Relaxed structures from a DFT study of Si on Al's site at the intrinsic stacking fault on (111) in AlSb (F-43m)

They can include metastable forms, forms that only their symmetry keeps from distorting, and reference structures, such as a clean host or a free molecule. Many lattices were held, and may come from another functional. Learned potentials proposed many of the starting structures, and made any amorphous part.

A periodic cell with the fault and a point defect at one site (95 Al, 96 Sb and 1 Si atoms, charge +1), relaxed in r2SCAN:
192
Lattice="13.1117 -7.5701 0 0 15.1401 0 0 0 28.5801" pbc="T T T"
Sb 6.557 -3.785 2.66
Sb 10.925 -3.784 2.654
Sb 0 0 2.656
Sb 4.371 0 2.656
Sb 8.742 -0.001 2.66
Sb 2.186 3.786 2.656
Sb 6.558 3.786 2.655
Sb 10.926 3.785 2.66
Sb 0.001 7.571 2.66
Sb 4.371 7.571 2.66
Sb 8.741 7.57 2.66
Sb 2.186 11.353 2.655
Al 8.743 -5.047 3.548
Al 2.186 -1.263 3.539
Al 6.556 -1.261 3.545
Al 10.928 -1.262 3.548
Al -0.001 2.525 3.539
Al 4.373 2.525 3.539
Al 8.741 2.522 3.548
Al 2.186 6.308 3.545
Al 6.555 6.308 3.548
Al 10.927 6.309 3.545
Al 0 10.095 3.548
Al 4.371 10.095 3.548
Sb 8.744 -5.049 6.229
Sb 13.11 -5.044 6.219
Sb 6.558 -1.262 6.224
Sb 10.93 -1.262 6.229
Sb 4.376 2.526 6.219
Sb 8.741 2.522 6.229
Sb 2.186 6.31 6.224
Sb 6.554 6.308 6.229
Sb 10.927 6.308 6.225
Sb 0 10.097 6.229
Sb 4.372 10.096 6.229
Sb 2.187 13.875 6.219
Al 10.931 -6.311 7.114
Al 4.373 -2.519 7.114
Al 8.744 -2.524 7.11
Al 2.187 1.263 7.082
Al 6.554 1.259 7.114
Al 10.928 1.262 7.115
Al 0.005 5.046 7.114
Al 4.368 5.046 7.114
Al 8.742 5.047 7.111
Al 2.187 8.833 7.11
Al 6.557 8.832 7.115
Al 0.001 12.622 7.114
Sb 10.93 -6.309 9.798
Sb 4.372 -2.521 9.798
Sb 8.741 -2.522 9.789
Sb 2.188 1.262 9.765
Sb 6.555 1.261 9.798
Sb 10.928 1.263 9.795
Sb 0.003 5.045 9.798
Sb 4.37 5.045 9.798
Sb 8.744 5.048 9.789
Sb 2.186 8.83 9.789
Sb 6.557 8.832 9.795
Sb 0.002 12.62 9.798
Al 6.558 -3.784 10.687
Al 10.925 -3.783 10.681
Al 0.018 0.01 10.67
Al 4.357 0.01 10.671
Al 8.742 -0.001 10.687
Al 2.187 3.767 10.671
Al 6.561 3.787 10.681
Al 10.927 3.787 10.687
Al 0.003 7.571 10.687
Al 4.37 7.57 10.687
Al 8.743 7.569 10.687
Al 2.187 11.352 10.681
Sb 6.541 -3.77 13.376
Sb 10.91 -3.775 13.369
Sb 0.043 0.024 13.393
Sb 4.33 0.023 13.393
Sb 8.721 0.005 13.376
Sb 2.186 3.737 13.393
Sb 6.574 3.795 13.369
Sb 10.942 3.801 13.377
Sb 0.005 7.55 13.377
Sb 4.365 7.549 13.377
Sb 8.763 7.576 13.377
Sb 2.186 11.336 13.369
Al 10.93 -6.277 14.301
Al 8.728 -2.516 14.291
Al 13.086 -2.541 14.301
Si 2.187 1.261 14.279
Al 6.554 1.293 14.301
Al 10.926 1.262 14.281
Al 4.397 5.028 14.301
Al 8.755 5.055 14.291
Al 2.185 8.816 14.291
Al 6.556 8.831 14.281
Al 0.03 12.604 14.301
Al 4.342 12.603 14.301
Sb 2.186 1.262 16.918
Sb 10.916 -6.301 16.976
Sb 8.739 -2.522 16.972
Sb 13.099 -2.518 16.975
Sb 6.566 1.27 16.976
Sb 10.926 1.262 16.965
Sb 8.743 5.048 16.973
Sb 4.382 5.051 16.975
Sb 2.185 8.829 16.972
Sb 6.555 8.831 16.965
Sb 0.001 12.604 16.976
Sb 4.369 12.603 16.976
Al 4.392 -0.013 17.841
Al 2.185 3.81 17.841
Al 13.091 7.558 17.841
Al 10.919 -3.781 17.88
Al 8.749 -0.002 17.871
Al 13.109 0.008 17.871
Al 6.563 3.789 17.88
Al 10.92 3.779 17.872
Al 4.372 7.578 17.872
Al 8.733 7.568 17.872
Al 2.185 11.347 17.881
Al 6.562 11.349 17.871
Sb 10.921 -3.783 20.547
Sb 0.011 0.007 20.517
Sb 4.357 0.007 20.517
Sb 8.739 0.002 20.541
Sb 13.108 -0.002 20.54
Sb 2.184 3.77 20.518
Sb 6.558 3.787 20.547
Sb 10.928 3.784 20.541
Sb 4.371 7.568 20.541
Sb 8.74 7.572 20.541
Sb 2.184 11.35 20.548
Sb 6.552 11.354 20.54
Al 13.109 -5.046 21.428
Al 6.548 -1.258 21.419
Al 10.923 -1.26 21.438
Al 4.371 2.524 21.428
Al 8.743 2.524 21.438
Al 13.11 2.52 21.438
Al 2.184 6.301 21.419
Al 6.557 6.31 21.438
Al 10.932 6.312 21.419
Al 4.37 10.09 21.438
Al 8.737 10.094 21.438
Al 2.184 13.876 21.428
Sb 2.183 -1.261 24.102
Sb 6.549 -1.259 24.095
Sb 10.924 -1.261 24.109
Sb 0 2.522 24.102
Sb 4.368 2.522 24.102
Sb 8.741 2.523 24.109
Sb 13.11 2.521 24.109
Sb 2.184 6.301 24.095
Sb 6.556 6.309 24.109
Sb 10.93 6.311 24.095
Sb 4.369 10.091 24.109
Sb 8.738 10.094 24.109
Al 10.925 -6.309 24.995
Al 4.368 -2.523 24.995
Al 8.735 -2.521 24.993
Al 2.184 1.261 24.996
Al 6.554 1.261 24.995
Al 10.925 1.261 25.002
Al -0.001 5.045 24.995
Al 4.369 5.045 24.995
Al 8.745 5.049 24.994
Al 2.184 8.825 24.993
Al 6.554 8.831 25.002
Al -0.001 12.616 24.995
Sb 10.926 -6.309 27.67
Sb 4.37 -2.524 27.67
Sb 8.737 -2.522 27.669
Sb 2.184 1.261 27.671
Sb 6.555 1.261 27.67
Sb 10.926 1.261 27.676
Sb -0.001 5.046 27.67
Sb 4.37 5.046 27.67
Sb 8.744 5.048 27.669
Sb 2.184 8.828 27.669
Sb 6.555 8.832 27.676
Sb -0.001 12.616 27.67
Al 6.555 -3.785 28.563
Al 10.924 -3.784 28.557
Al -0.001 0 28.559
Al 4.37 0 28.559
Al 8.74 0 28.562
Al 2.185 3.785 28.559
Al 6.557 3.786 28.557
Al 10.926 3.785 28.563
Al 0 7.569 28.563
Al 4.37 7.569 28.562
Al 8.741 7.57 28.563
Al 2.185 11.353 28.557

A periodic cell with the fault and a point defect at one site (95 Al, 96 Sb and 1 Si atoms, charge +1), relaxed in r2SCAN:
192
Lattice="13.1117 -7.5701 0 0 15.1401 0 0 0 28.5801" pbc="T T T"
Sb 6.566 -3.79 2.665
Sb 10.927 -3.782 2.657
Sb 0.002 0 2.652
Sb 4.376 0 2.657
Sb 8.743 0 2.653
Sb 2.189 3.788 2.657
Sb 6.55 3.781 2.665
Sb 10.926 3.782 2.657
Sb 0.002 7.579 2.665
Sb 4.372 7.57 2.653
Sb 8.74 7.57 2.657
Sb 2.189 11.352 2.657
Al 2.189 -1.262 3.53
Al 6.561 -1.264 3.543
Al 10.928 -1.257 3.543
Al 0.002 2.525 3.53
Al 8.739 2.522 3.543
Al 2.187 6.313 3.543
Al 6.554 6.306 3.543
Al 10.927 6.308 3.531
Al 4.376 10.092 3.543
Al 8.752 -5.052 3.557
Al 4.363 2.518 3.557
Al 0.002 10.104 3.557
Sb 8.755 -5.053 6.247
Sb 2.197 -1.267 6.213
Sb 6.564 -1.265 6.223
Sb 10.928 -1.255 6.223
Sb 0.002 2.535 6.213
Sb 4.361 2.517 6.246
Sb 8.737 2.52 6.223
Sb 2.187 6.316 6.223
Sb 6.551 6.305 6.223
Sb 10.918 6.302 6.213
Sb 0.001 10.106 6.246
Sb 4.378 10.09 6.223
Al 10.954 -6.323 7.098
Al 4.383 -2.529 7.106
Al 8.75 -2.523 7.117
Al 2.162 1.247 7.097
Al 6.554 1.255 7.116
Al 10.924 1.268 7.116
Al 4.365 5.048 7.116
Al 8.733 5.041 7.106
Al 0.002 5.059 7.106
Al 2.191 8.838 7.116
Al 6.561 8.825 7.117
Al 0.002 12.646 7.098
Sb 10.965 -6.331 9.808
Sb 4.387 -2.533 9.782
Sb 8.757 -2.537 9.793
Sb 2.148 1.24 9.807
Sb 6.538 1.255 9.793
Sb 10.93 1.28 9.793
Sb 4.357 5.035 9.793
Sb 8.726 5.038 9.783
Sb 0.001 5.065 9.782
Sb 6.575 8.825 9.793
Sb 2.183 8.851 9.793
Sb 0.001 12.66 9.807
Al 6.57 -3.792 10.701
Al 10.956 -3.771 10.714
Si 0.002 0 10.691
Al 4.37 -0.031 10.713
Al 8.742 0 10.698
Al 2.159 3.799 10.713
Al 6.544 3.778 10.701
Al 10.901 3.802 10.714
Al 8.744 7.539 10.714
Al 0.001 7.585 10.701
Al 4.372 7.57 10.699
Al 2.212 11.372 10.713
Sb -0.001 0 13.332
Sb 6.556 -3.786 13.383
Sb 10.927 -3.772 13.388
Sb 4.381 -0.008 13.388
Sb 8.74 -0.001 13.382
Sb 2.184 3.798 13.388
Sb 6.554 3.784 13.382
Sb 10.914 3.778 13.388
Sb -0.001 7.571 13.383
Sb 4.37 7.57 13.382
Sb 8.729 7.562 13.388
Sb 2.197 11.349 13.388
Al 10.904 -6.297 14.259
Al 4.376 -2.528 14.298
Al 8.733 -2.52 14.291
Al 2.206 1.274 14.259
Al 6.563 1.265 14.291
Al 10.925 1.252 14.291
Al 8.734 5.042 14.298
Al -0.001 5.054 14.298
Al 4.377 5.051 14.291
Al 2.185 8.823 14.291
Al 6.548 8.835 14.291
Al -0.001 12.591 14.259
Sb 10.935 -6.314 16.947
Sb 2.175 1.256 16.947
Sb -0.001 12.627 16.947
Sb 4.373 -2.525 16.975
Sb 8.741 -2.524 16.972
Sb 6.555 1.261 16.972
Sb 10.926 1.262 16.972
Sb -0.001 5.05 16.975
Sb 4.369 5.046 16.972
Sb 8.737 5.045 16.976
Sb 2.185 8.832 16.972
Sb 6.556 8.831 16.972
Al 6.558 -3.787 17.87
Al 10.927 -3.789 17.859
Al -0.001 0 17.865
Al 4.366 0.001 17.858
Al 8.74 0 17.869
Al 2.183 3.781 17.858
Al 6.552 3.783 17.87
Al 10.929 3.788 17.859
Al 0 7.573 17.87
Al 4.37 7.57 17.869
Al 8.744 7.571 17.859
Al 2.182 11.358 17.858
Sb 6.554 -3.785 20.541
Sb 10.925 -3.79 20.532
Sb -0.001 0 20.537
Sb 4.366 0.002 20.532
Sb 8.74 0 20.54
Sb 2.184 3.78 20.532
Sb 6.555 3.785 20.54
Sb 10.929 3.786 20.532
Sb -0.001 7.569 20.541
Sb 4.369 7.57 20.54
Sb 8.743 7.572 20.532
Sb 2.18 11.356 20.532
Al 8.74 -5.047 21.43
Al 2.185 -1.262 21.428
Al 6.552 -1.26 21.427
Al 10.925 -1.265 21.427
Al -0.001 2.524 21.428
Al 4.369 2.523 21.429
Al 8.743 2.525 21.427
Al 2.185 6.305 21.427
Al 6.558 6.31 21.427
Al 10.925 6.308 21.429
Al -0.001 10.093 21.429
Al 4.367 10.095 21.427
Sb 8.741 -5.047 24.104
Sb 2.185 -1.262 24.104
Sb 6.554 -1.261 24.103
Sb 10.926 -1.264 24.103
Sb -0.001 2.524 24.104
Sb 4.37 2.523 24.103
Sb 8.742 2.524 24.103
Sb 2.185 6.306 24.103
Sb 6.557 6.309 24.103
Sb 10.925 6.308 24.104
Sb 0 10.093 24.104
Sb 4.368 10.094 24.103
Al 10.926 -6.308 24.993
Al 4.371 -2.524 24.996
Al 8.74 -2.523 24.992
Al 2.185 1.262 24.993
Al 6.556 1.262 24.991
Al 10.927 1.26 24.992
Al 0 5.047 24.996
Al 4.372 5.047 24.991
Al 8.74 5.046 24.997
Al 2.185 8.83 24.991
Al 6.555 8.832 24.992
Al 0 12.616 24.993
Sb 10.926 -6.308 27.67
Sb 4.374 -2.525 27.675
Sb 8.741 -2.523 27.669
Sb 2.187 1.262 27.669
Sb 6.557 1.262 27.669
Sb 10.928 1.261 27.669
Sb 0.001 5.049 27.675
Sb 4.372 5.047 27.669
Sb 8.74 5.045 27.675
Sb 2.186 8.831 27.669
Sb 6.556 8.832 27.669
Sb 0.001 12.616 27.67
Al 6.56 -3.787 28.563
Al 10.926 -3.784 28.557
Al 0.001 0 28.553
Al 4.373 0.001 28.557
Al 8.742 0 28.555
Al 2.187 3.786 28.557
Al 6.553 3.783 28.563
Al 10.927 3.784 28.557
Al 0.001 7.574 28.563
Al 4.371 7.57 28.555
Al 8.741 7.571 28.557
Al 2.186 11.354 28.557

A periodic cell with the fault and a point defect at one site (95 Al, 96 Sb and 1 Si atoms, charge +1), relaxed in r2SCAN:
192
Lattice="13.1117 -7.5701 0 0 15.1401 0 0 0 28.5801" pbc="T T T"
Sb 6.553 -3.784 2.656
Sb 10.927 -3.785 2.658
Sb 0 -0.001 2.659
Sb 4.371 -0.001 2.658
Sb 8.742 0 2.663
Sb 2.186 3.785 2.658
Sb 6.559 3.786 2.656
Sb 10.927 3.785 2.658
Sb 0 7.566 2.656
Sb 4.371 7.57 2.663
Sb 8.741 7.569 2.658
Sb 2.186 11.355 2.658
Al 8.74 -5.046 3.544
Al 2.186 -1.262 3.547
Al 0.001 2.523 3.547
Al 4.373 2.524 3.544
Al 10.927 6.308 3.547
Al 0.001 10.091 3.544
Al 6.556 -1.262 3.55
Al 10.928 -1.263 3.55
Al 8.742 2.524 3.55
Al 2.185 6.307 3.55
Al 6.557 6.308 3.55
Al 4.371 10.094 3.55
Sb 8.739 -5.046 6.222
Sb 2.186 -1.262 6.224
Sb 6.556 -1.263 6.228
Sb 10.928 -1.262 6.228
Sb 0 2.524 6.224
Sb 4.373 2.524 6.222
Sb 8.741 2.524 6.228
Sb 2.185 6.308 6.228
Sb 6.556 6.308 6.228
Sb 10.926 6.308 6.225
Sb 0 10.091 6.222
Sb 4.371 10.094 6.228
Al 10.925 -6.307 7.107
Al 4.37 -2.523 7.116
Al 8.743 -2.524 7.115
Al 2.188 1.263 7.106
Al 6.556 1.261 7.115
Al 10.927 1.263 7.115
Al 0.001 5.046 7.116
Al 4.37 5.046 7.115
Al 8.742 5.047 7.116
Al 2.186 8.833 7.115
Al 6.557 8.831 7.115
Al 0.001 12.615 7.107
Sb 10.923 -6.306 9.785
Sb 4.37 -2.523 9.796
Sb 8.743 -2.524 9.794
Sb 2.189 1.264 9.785
Sb 6.555 1.261 9.794
Sb 10.926 1.263 9.794
Sb 0 5.046 9.796
Sb 4.369 5.047 9.794
Sb 8.742 5.047 9.796
Sb 2.186 8.834 9.794
Sb 6.557 8.831 9.794
Sb 0 12.613 9.786
Al 6.557 -3.785 10.684
Al 10.927 -3.787 10.688
Al 0 0 10.656
Al 4.368 0.001 10.688
Al 8.742 0 10.687
Al 2.185 3.783 10.688
Al 6.555 3.785 10.684
Al 10.929 3.787 10.688
Al 0 7.571 10.684
Al 4.371 7.57 10.687
Al 8.744 7.571 10.688
Al 2.184 11.357 10.688
Sb 6.557 -3.785 13.375
Sb 10.927 -3.788 13.384
Sb 0 0 13.35
Sb 4.368 0.001 13.384
Sb 8.741 0 13.38
Sb 2.185 3.782 13.384
Sb 6.555 3.785 13.375
Sb 10.929 3.787 13.385
Sb 0 7.571 13.375
Sb 4.371 7.571 13.38
Sb 8.744 7.571 13.384
Sb 2.183 11.357 13.384
Al 10.942 -6.318 14.26
Al 4.373 -2.525 14.271
Al 8.74 -2.525 14.275
Al 2.169 1.252 14.259
Al 6.555 1.263 14.275
Al 10.928 1.261 14.275
Al 0 5.05 14.271
Al 4.372 5.046 14.274
Al 8.739 5.046 14.271
Al 2.183 8.832 14.275
Al 6.556 8.834 14.275
Al 0 12.636 14.26
Sb 10.969 -6.332 16.981
Sb 4.387 -2.532 16.959
Sb 8.756 -2.537 16.963
Sb 2.145 1.238 16.98
Sb 6.537 1.257 16.963
Sb 10.932 1.282 16.963
Sb 4.357 5.032 16.963
Sb 8.726 5.038 16.959
Sb 0.001 5.065 16.959
Sb 6.576 8.827 16.963
Sb 2.18 8.851 16.963
Sb 0.001 12.665 16.981
Al 6.57 -3.792 17.871
Al 10.954 -3.772 17.881
Si 0.001 0.001 17.865
Al 4.37 -0.029 17.881
Al 8.742 0.001 17.863
Al 2.159 3.798 17.881
Al 6.543 3.778 17.871
Al 10.903 3.802 17.882
Al 8.744 7.541 17.881
Al 0.001 7.586 17.871
Al 4.371 7.57 17.863
Al 2.21 11.372 17.881
Sb 6.556 -3.785 20.541
Sb 10.918 -3.779 20.545
Sb 0 0 20.49
Sb 4.381 0.004 20.545
Sb 8.742 0 20.534
Sb 2.195 3.792 20.545
Sb 6.556 3.785 20.541
Sb 10.925 3.773 20.545
Sb 0 7.57 20.541
Sb 4.371 7.57 20.534
Sb 8.731 7.574 20.545
Sb 2.187 11.344 20.545
Al 8.736 -5.044 21.443
Al 2.208 -1.274 21.41
Al 6.565 -1.265 21.439
Al 10.926 -1.253 21.439
Al 0.001 2.549 21.411
Al 4.376 2.526 21.443
Al 8.734 2.517 21.439
Al 2.187 6.318 21.439
Al 6.548 6.305 21.439
Al 10.905 6.295 21.411
Al 0 10.087 21.443
Al 4.379 10.087 21.439
Sb 8.739 -5.046 24.112
Sb 2.173 -1.255 24.087
Sb 6.556 -1.26 24.108
Sb 10.925 -1.263 24.108
Sb 0 2.508 24.087
Sb 4.373 2.524 24.112
Sb 8.743 2.522 24.109
Sb 2.187 6.307 24.108
Sb 6.556 6.31 24.108
Sb 10.94 6.315 24.087
Sb 0 10.09 24.112
Sb 4.369 10.092 24.109
Al 10.925 -6.308 24.998
Al 4.365 -2.52 24.987
Al 8.74 -2.523 25.005
Al 2.188 1.262 24.997
Al 6.558 1.262 25.005
Al 10.927 1.259 25.005
Al 0.001 5.039 24.987
Al 4.373 5.048 25.005
Al 8.748 5.05 24.987
Al 2.186 8.829 25.005
Al 6.554 8.832 25.005
Al 0.001 12.614 24.998
Sb 10.928 -6.31 27.671
Sb 4.366 -2.521 27.663
Sb 8.741 -2.523 27.676
Sb 2.185 1.26 27.67
Sb 6.557 1.262 27.676
Sb 10.927 1.26 27.676
Sb 0 5.04 27.663
Sb 4.372 5.047 27.676
Sb 8.747 5.049 27.663
Sb 2.186 8.83 27.676
Sb 6.555 8.832 27.676
Sb 0 12.617 27.67
Al 6.552 -3.783 28.561
Al 10.927 -3.786 28.563
Al 0.001 -0.001 28.564
Al 4.371 -0.001 28.562
Al 8.742 -0.001 28.569
Al 2.186 3.784 28.563
Al 6.561 3.787 28.56
Al 10.927 3.785 28.563
Al 0.001 7.564 28.561
Al 4.371 7.569 28.569
Al 8.742 7.57 28.563
Al 2.186 11.355 28.563

A periodic cell with the fault and a point defect at one site (95 Al, 96 Sb and 1 Si atoms, charge +1), relaxed in r2SCAN:
192
Lattice="13.1117 -7.5701 0 0 15.1401 0 0 0 28.5801" pbc="T T T"
Al 10.921 -3.782 -0.002
Al 6.562 3.788 -0.002
Al 2.185 11.349 -0.002
Sb 0.013 0.007 2.642
Sb 4.357 0.007 2.642
Sb 2.185 3.769 2.642
Sb 10.924 -3.784 2.667
Sb 8.741 0.001 2.664
Sb 13.11 -0.002 2.664
Sb 6.558 3.786 2.667
Sb 10.928 3.784 2.664
Sb 4.372 7.568 2.664
Sb 8.741 7.572 2.664
Sb 2.185 11.352 2.667
Sb 6.554 11.354 2.664
Al 6.549 -1.258 3.542
Al 2.185 6.3 3.542
Al 10.933 6.312 3.542
Al 8.739 -5.046 3.56
Al 13.11 -5.046 3.552
Al 10.925 -1.261 3.56
Al 4.372 2.524 3.552
Al 8.743 2.524 3.56
Al 6.557 6.309 3.56
Al 0 10.091 3.56
Al 4.371 10.091 3.56
Al 2.185 13.876 3.552
Sb 8.74 -5.047 6.232
Sb 2.185 -1.261 6.225
Sb 6.55 -1.259 6.218
Sb 10.926 -1.262 6.232
Sb 0.001 2.522 6.226
Sb 4.369 2.522 6.225
Sb 8.742 2.523 6.231
Sb 2.185 6.302 6.218
Sb 6.557 6.309 6.231
Sb 10.932 6.311 6.218
Sb 0 10.092 6.232
Sb 4.371 10.092 6.231
Al 10.927 -6.309 7.118
Al 4.37 -2.523 7.118
Al 8.736 -2.521 7.115
Al 2.185 1.261 7.119
Al 6.555 1.261 7.118
Al 10.926 1.261 7.124
Al 0 5.046 7.118
Al 4.37 5.046 7.118
Al 8.746 5.049 7.115
Al 2.185 8.826 7.115
Al 6.556 8.831 7.124
Al 0 12.617 7.118
Sb 10.927 -6.309 9.792
Sb 4.371 -2.523 9.792
Sb 8.739 -2.523 9.79
Sb 2.185 1.261 9.793
Sb 6.556 1.261 9.792
Sb 10.927 1.261 9.797
Sb 0.001 5.047 9.792
Sb 4.37 5.047 9.792
Sb 8.744 5.048 9.79
Sb 2.186 8.829 9.79
Sb 6.556 8.832 9.797
Sb 0 12.617 9.792
Al 6.556 -3.784 10.691
Al 10.926 -3.785 10.685
Al 0 0 10.689
Al 4.371 0 10.688
Al 8.741 -0.001 10.69
Al 2.186 3.785 10.689
Al 6.557 3.785 10.685
Al 10.927 3.786 10.69
Al 0.001 7.57 10.691
Al 4.37 7.57 10.69
Al 8.742 7.569 10.69
Al 2.186 11.354 10.685
Sb 6.558 -3.784 13.379
Sb 10.927 -3.785 13.374
Sb 0 -0.001 13.377
Sb 4.372 -0.001 13.377
Sb 8.742 -0.002 13.379
Sb 2.186 3.786 13.377
Sb 6.556 3.785 13.374
Sb 10.925 3.786 13.379
Sb 0.002 7.571 13.379
Sb 4.369 7.571 13.379
Sb 8.742 7.568 13.379
Sb 2.186 11.355 13.374
Al 10.926 -6.308 14.273
Al 4.37 -2.525 14.273
Al 8.745 -2.525 14.279
Al 2.186 1.261 14.269
Al 6.557 1.262 14.273
Al 10.927 1.261 14.273
Al -0.001 5.047 14.273
Al 4.372 5.047 14.273
Al 8.738 5.045 14.279
Al 2.186 8.835 14.279
Al 6.556 8.831 14.273
Al 0.001 12.615 14.273
Sb 10.925 -6.309 16.964
Sb 4.374 -2.525 16.964
Sb 8.75 -2.528 16.972
Sb 2.186 1.262 16.959
Sb 6.56 1.262 16.963
Sb 10.928 1.262 16.962
Sb 8.735 5.043 16.971
Sb 0 5.05 16.964
Sb 4.373 5.05 16.963
Sb 2.186 8.841 16.972
Sb 6.557 8.832 16.962
Sb -0.001 12.615 16.964
Al 0 0 17.841
Al 4.373 0 17.84
Al 2.187 3.787 17.84
Al 6.561 -3.786 17.854
Al 10.937 -3.79 17.866
Al 8.746 -0.002 17.853
Al 6.548 3.78 17.866
Al 10.924 3.784 17.854
Al 0.002 7.574 17.854
Al 4.371 7.574 17.853
Al 8.739 7.568 17.854
Al 2.187 11.366 17.866
Sb 6.562 -3.788 20.532
Sb 4.382 -0.006 20.522
Sb 8.748 -0.003 20.532
Sb 2.186 3.797 20.522
Sb 10.922 3.782 20.532
Sb 0.001 7.577 20.533
Sb 4.371 7.577 20.532
Sb 8.736 7.567 20.532
Sb 13.102 7.564 20.522
Sb 10.939 -3.791 20.554
Sb 6.546 3.779 20.554
Sb 2.186 11.369 20.554
Al 6.567 -1.267 21.417
Al 10.935 -1.261 21.425
Al 2.187 -1.232 21.407
Al 0.027 2.509 21.406
Al 4.346 2.509 21.406
Al 8.739 2.517 21.425
Al 13.109 2.53 21.425
Al 2.186 6.32 21.417
Al 6.55 6.309 21.425
Al 10.918 6.303 21.417
Al 4.375 10.1 21.425
Al 8.746 10.088 21.425
Sb 8.759 -5.053 24.102
Sb 6.572 -1.27 24.095
Sb 10.941 -1.274 24.102
Sb 2.185 -1.217 24.117
Sb 0.038 2.501 24.117
Sb 4.334 2.502 24.117
Sb 8.724 2.517 24.102
Sb 2.186 6.326 24.095
Sb 6.542 6.296 24.102
Sb 10.912 6.3 24.095
Sb 0.004 10.112 24.102
Sb 4.367 10.112 24.102
Al 4.395 -2.507 25.016
Al 8.755 -2.531 25.005
Al 6.555 1.233 25.016
Si 2.187 1.263 24.996
Al 10.927 1.262 25.001
Al 8.729 5.039 25.005
Al 0.027 5.06 25.017
Al 4.346 5.06 25.017
Al 13.088 5.063 25.017
Al 2.186 8.847 25.005
Al 6.556 8.832 25.001
Al 10.928 8.803 25.017
Sb 2.185 1.261 27.623
Sb 8.741 -2.524 27.676
Sb 13.103 -2.517 27.681
Sb 6.566 1.266 27.68
Sb 10.926 1.261 27.672
Sb 8.741 5.047 27.676
Sb 13.11 5.035 27.681
Sb 4.38 5.053 27.681
Sb 2.185 8.832 27.676
Sb 6.556 8.832 27.672
Sb 10.916 8.836 27.681
Sb 4.372 12.606 27.681
Al 4.392 -0.012 28.545
Al 2.186 3.809 28.546
Al 13.09 7.558 28.546
Al 6.563 -3.791 28.575
Al 8.75 -0.004 28.575
Al 10.919 3.779 28.575
Al -0.001 7.579 28.575
Al 4.371 7.579 28.575
Al 8.732 7.566 28.575
